Relaxed surfaces of FeCo3B2 (Fmm2)

Miller indices refer to the conventional cell with roughly a = 4.2 Å, b = 7.1 Å, c = 7.1 Å. A slab's termination, or an adsorbate's site, needn't be the most stable one. Unless it was free, the lattice is the bulk crystal's, which may come from another functional.

A (131) slab (10 B, 15 Co and 5 Fe atoms, net moment 34.5 μB), relaxed in r2SCAN with the first 16 atoms held:
30
Lattice="4.0813 0 0 0.928 6.4507 0 0 0 23.0989" pbc="T T F"
B 1.034 2.423 5.964
Fe 4.028 5.881 6.075
Co 3.053 2.043 6.273
Co 2.016 4.269 6.371
B 4.065 3.773 6.494
Co 1.017 0.494 6.669
B 2.885 5.494 7.852
Fe 0.995 2.49 8.037
Co 3.036 0.842 8.285
Co 0.89 5.093 8.302
Co 3.001 3.462 8.651
B 0.97 0.469 8.806
B 4.001 1.95 9.802
Fe 2.974 5.444 9.983
Co 1.979 1.616 10.319
Co 0.928 3.784 10.292
Co 4.981 6.425 10.629
B 2.956 3.432 10.783
B 1.895 4.919 11.805
Fe 4.003 1.934 12.013
Co 2.007 0.313 12.285
Co 3.947 4.553 12.31
Co 1.937 2.951 12.59
B 0.936 6.294 12.723
Fe 1.909 4.912 14.037
B 2.879 1.64 14.111
Co 0.86 1.14 14.211
Co 3.923 3.395 14.325
Co 3.923 6.069 14.436
B 1.835 2.929 14.641

A (131) slab (10 B, 15 Co and 5 Fe atoms, net moment 34.5 μB), relaxed in r2SCAN with the first 16 atoms held:
30
Lattice="4.0813 0 0 0.928 6.4507 0 0 0 23.0989" pbc="T T F"
B 1.848 2.932 5.962
Co 3.931 6.073 6.163
Co 3.934 3.399 6.278
Co 0.871 1.146 6.396
B 2.893 1.643 6.506
Fe 1.919 4.917 6.568
B 0.944 6.307 7.876
Co 1.949 2.952 8.011
Co 2.014 0.317 8.315
Co 3.954 4.56 8.289
Fe 4.025 1.956 8.626
B 1.898 4.912 8.806
B 2.95 3.431 9.802
Co 4.98 6.425 9.957
Co 1.979 1.616 10.28
Co 0.928 3.784 10.306
Fe 2.971 5.44 10.611
B 4 1.948 10.783
B 0.988 0.457 11.799
Co 3.011 3.481 11.967
Co 3.047 0.848 12.311
Co 0.895 5.096 12.299
Fe 1.002 2.49 12.558
B 2.892 5.499 12.747
Co 1.024 0.497 13.931
B 4.07 3.774 14.104
Co 2.02 4.272 14.231
Co 3.059 2.045 14.328
Fe 4.035 5.883 14.526
B 1.039 2.426 14.634

A (131) slab with H2O added as an adsorbate (20 B, 30 Co, 10 Fe, 2 H and 1 O atoms, net moment 68.7 μB), relaxed in r2SCAN with the first 32 atoms held:
63
Lattice="-3.1533 6.4507 0 -8.1627 0 0 0 0 23.0989" pbc="T T F"
B -6.315 2.932 5.962
B -2.233 2.932 5.962
Co -8.313 6.073 6.163
Co -4.231 6.073 6.163
Co -8.31 3.399 6.278
Co -4.229 3.399 6.278
Co -7.292 1.146 6.396
Co -3.211 1.146 6.396
B -5.27 1.643 6.506
B -1.189 1.643 6.506
Fe -10.325 4.917 6.568
Fe -6.244 4.917 6.568
B -7.219 6.307 7.876
B -3.138 6.307 7.876
Co -6.214 2.952 8.011
Co -2.132 2.952 8.011
Co -6.149 0.317 8.315
Co -2.067 0.317 8.315
Co -8.29 4.56 8.289
Co -4.208 4.56 8.289
Fe -8.219 1.956 8.626
Fe -4.137 1.956 8.626
B -10.346 4.912 8.806
B -6.264 4.912 8.806
B -9.294 3.431 9.802
B -5.213 3.431 9.802
Co -7.264 6.425 9.957
Co -3.183 6.425 9.957
Co -6.183 1.616 10.28
Co -2.102 1.616 10.28
Co -7.235 3.784 10.306
Co -3.153 3.784 10.306
Fe -9.272 5.441 10.616
Fe -5.191 5.441 10.61
B -4.164 1.945 10.786
B -8.246 1.952 10.779
B -7.166 0.456 11.802
B -3.096 0.462 11.796
Co -9.23 3.481 11.966
Co -5.149 3.482 11.962
Co -5.116 0.843 12.315
Co -1.03 0.85 12.305
Co -7.267 5.099 12.303
Co -3.177 5.103 12.291
Fe -7.155 2.485 12.551
Fe -3.081 2.495 12.558
B -5.269 5.504 12.737
B -9.326 5.494 12.776
Co -7.138 0.501 13.935
Co -3.058 0.501 13.92
B -8.18 3.797 14.012
B -4.092 3.777 14.133
Co -10.237 4.271 14.222
Co -6.134 4.278 14.22
Co -5.107 2.06 14.313
Co -1.017 2.056 14.319
Fe -4.129 5.89 14.505
B -3.036 2.428 14.638
B -7.131 2.452 14.623
Fe -8.211 5.894 14.616
O -8.422 5.672 16.729
H -8.544 4.721 16.864
H -9.293 6.068 16.881

A (131) slab with H2O added as an adsorbate (20 B, 30 Co, 10 Fe, 2 H and 1 O atoms, net moment 68.7 μB), relaxed in r2SCAN with the first 32 atoms held:
63
Lattice="-3.1533 6.4507 0 -8.1627 0 0 0 0 23.0989" pbc="T T F"
B -7.129 2.423 5.964
B -3.048 2.423 5.964
Fe -8.216 5.881 6.075
Fe -4.134 5.881 6.075
Co -5.11 2.043 6.273
Co -1.029 2.043 6.273
Co -10.228 4.269 6.371
Co -6.147 4.269 6.371
B -8.179 3.773 6.494
B -4.098 3.773 6.494
Co -7.146 0.494 6.669
Co -3.065 0.494 6.669
B -9.359 5.494 7.852
B -5.277 5.494 7.852
Fe -7.167 2.49 8.037
Fe -3.086 2.49 8.037
Co -5.127 0.842 8.285
Co -1.046 0.842 8.285
Co -7.273 5.093 8.302
Co -3.192 5.093 8.302
Co -9.243 3.462 8.651
Co -5.162 3.462 8.651
B -7.192 0.469 8.806
B -3.111 0.469 8.806
B -8.243 1.95 9.802
B -4.162 1.95 9.802
Fe -9.27 5.444 9.983
Fe -5.188 5.444 9.983
Co -6.183 1.616 10.319
Co -2.102 1.616 10.319
Co -7.235 3.784 10.292
Co -3.153 3.784 10.292
Co -7.263 6.423 10.632
Co -3.181 6.426 10.634
B -9.287 3.433 10.788
B -5.203 3.425 10.772
B -10.344 4.918 11.801
B -6.28 4.929 11.808
Fe -8.246 1.936 12.016
Fe -4.155 1.93 11.999
Co -6.145 0.313 12.286
Co -2.085 0.306 12.289
Co -8.296 4.566 12.322
Co -4.221 4.551 12.3
Co -6.222 2.948 12.573
Co -2.154 2.94 12.585
B -3.143 6.29 12.72
B -7.27 6.314 12.775
B -5.268 1.595 13.985
Fe -10.328 4.892 14.024
Fe -6.243 4.888 14.021
B -1.195 1.603 14.115
Co -7.287 1.104 14.209
Co -3.199 1.119 14.23
Co -8.309 3.322 14.279
Co -4.231 3.364 14.299
Co -4.236 6.032 14.43
B -6.305 2.886 14.62
B -2.227 2.912 14.642
Co -8.32 6.071 14.577
O -8.229 5.672 16.638
H -7.419 5.153 16.744
H -8.949 5.037 16.762

A (131) slab with NH3 added as an adsorbate (20 B, 30 Co, 10 Fe, 3 H and 1 N atoms, net moment 68.6 μB), relaxed in r2SCAN with the first 32 atoms held:
64
Lattice="-3.1533 6.4507 0 -8.1627 0 0 0 0 23.0989" pbc="T T F"
B -6.315 2.932 5.962
B -2.233 2.932 5.962
Co -8.313 6.073 6.163
Co -4.231 6.073 6.163
Co -8.31 3.399 6.278
Co -4.229 3.399 6.278
Co -7.292 1.146 6.396
Co -3.211 1.146 6.396
B -5.27 1.643 6.506
B -1.189 1.643 6.506
Fe -10.325 4.917 6.568
Fe -6.244 4.917 6.568
B -7.219 6.307 7.876
B -3.138 6.307 7.876
Co -6.214 2.952 8.011
Co -2.132 2.952 8.011
Co -6.149 0.317 8.315
Co -2.067 0.317 8.315
Co -8.29 4.56 8.289
Co -4.208 4.56 8.289
Fe -8.219 1.956 8.626
Fe -4.137 1.956 8.626
B -10.346 4.912 8.806
B -6.264 4.912 8.806
B -9.294 3.431 9.802
B -5.213 3.431 9.802
Co -7.264 6.425 9.957
Co -3.183 6.425 9.957
Co -6.183 1.616 10.28
Co -2.102 1.616 10.28
Co -7.235 3.784 10.306
Co -3.153 3.784 10.306
Fe -9.272 5.441 10.609
Fe -5.19 5.441 10.618
B -8.244 1.945 10.787
B -4.165 1.953 10.778
B -7.178 0.463 11.798
B -3.084 0.456 11.802
Co -9.23 3.482 11.96
Co -5.15 3.48 11.966
Co -1.036 0.84 12.315
Co -5.111 0.852 12.305
Co -7.253 5.104 12.294
Co -3.184 5.098 12.298
Fe -3.074 2.486 12.55
Fe -7.164 2.496 12.563
B -9.35 5.507 12.731
B -5.234 5.49 12.788
Co -7.139 0.501 13.919
Co -3.055 0.507 13.935
B -4.103 3.81 13.999
B -8.171 3.779 14.151
Co -10.211 4.283 14.215
Co -6.156 4.278 14.234
Co -5.096 2.062 14.318
Co -1.03 2.07 14.301
Fe -8.211 5.893 14.497
B -7.117 2.43 14.645
B -3.05 2.466 14.62
Fe -4.14 5.896 14.631
N -4.015 5.9 16.723
H -3.207 6.447 17
H -3.913 4.957 17.083
H -4.849 6.318 17.12

A (131) slab with NH3 added as an adsorbate (20 B, 30 Co, 10 Fe, 3 H and 1 N atoms, net moment 68.5 μB), relaxed in r2SCAN with the first 32 atoms held:
64
Lattice="-3.1533 6.4507 0 -8.1627 0 0 0 0 23.0989" pbc="T T F"
B -7.129 2.423 5.964
B -3.048 2.423 5.964
Fe -8.216 5.881 6.075
Fe -4.134 5.881 6.075
Co -5.11 2.043 6.273
Co -1.029 2.043 6.273
Co -10.228 4.269 6.371
Co -6.147 4.269 6.371
B -8.179 3.773 6.494
B -4.098 3.773 6.494
Co -7.146 0.494 6.669
Co -3.065 0.494 6.669
B -9.359 5.494 7.852
B -5.277 5.494 7.852
Fe -7.167 2.49 8.037
Fe -3.086 2.49 8.037
Co -5.127 0.842 8.285
Co -1.046 0.842 8.285
Co -7.273 5.093 8.302
Co -3.192 5.093 8.302
Co -9.243 3.462 8.651
Co -5.162 3.462 8.651
B -7.192 0.469 8.806
B -3.111 0.469 8.806
B -8.243 1.95 9.802
B -4.162 1.95 9.802
Fe -9.27 5.444 9.983
Fe -5.188 5.444 9.983
Co -6.183 1.616 10.319
Co -2.102 1.616 10.319
Co -7.235 3.784 10.292
Co -3.153 3.784 10.292
Co -7.262 6.422 10.626
Co -3.182 6.425 10.631
B -9.287 3.434 10.791
B -5.204 3.424 10.772
B -10.342 4.915 11.801
B -6.28 4.927 11.807
Fe -8.247 1.937 12.024
Fe -4.156 1.931 11.999
Co -6.146 0.308 12.284
Co -2.088 0.305 12.288
Co -8.297 4.565 12.324
Co -4.22 4.552 12.299
Co -6.221 2.948 12.574
Co -2.155 2.941 12.59
B -3.14 6.289 12.711
B -7.267 6.31 12.753
B -5.281 1.601 13.993
Fe -10.32 4.895 14.027
Fe -6.247 4.888 14.024
Co -7.303 1.12 14.194
Co -3.213 1.122 14.219
B -1.199 1.611 14.153
Co -8.314 3.328 14.298
Co -4.236 3.363 14.299
Co -4.232 6.036 14.413
Co -8.305 6.058 14.54
B -6.314 2.889 14.624
B -2.243 2.912 14.647
N -8.352 5.995 16.592
H -9.182 5.503 16.906
H -5.215 0.483 16.977
H -7.539 5.509 16.951
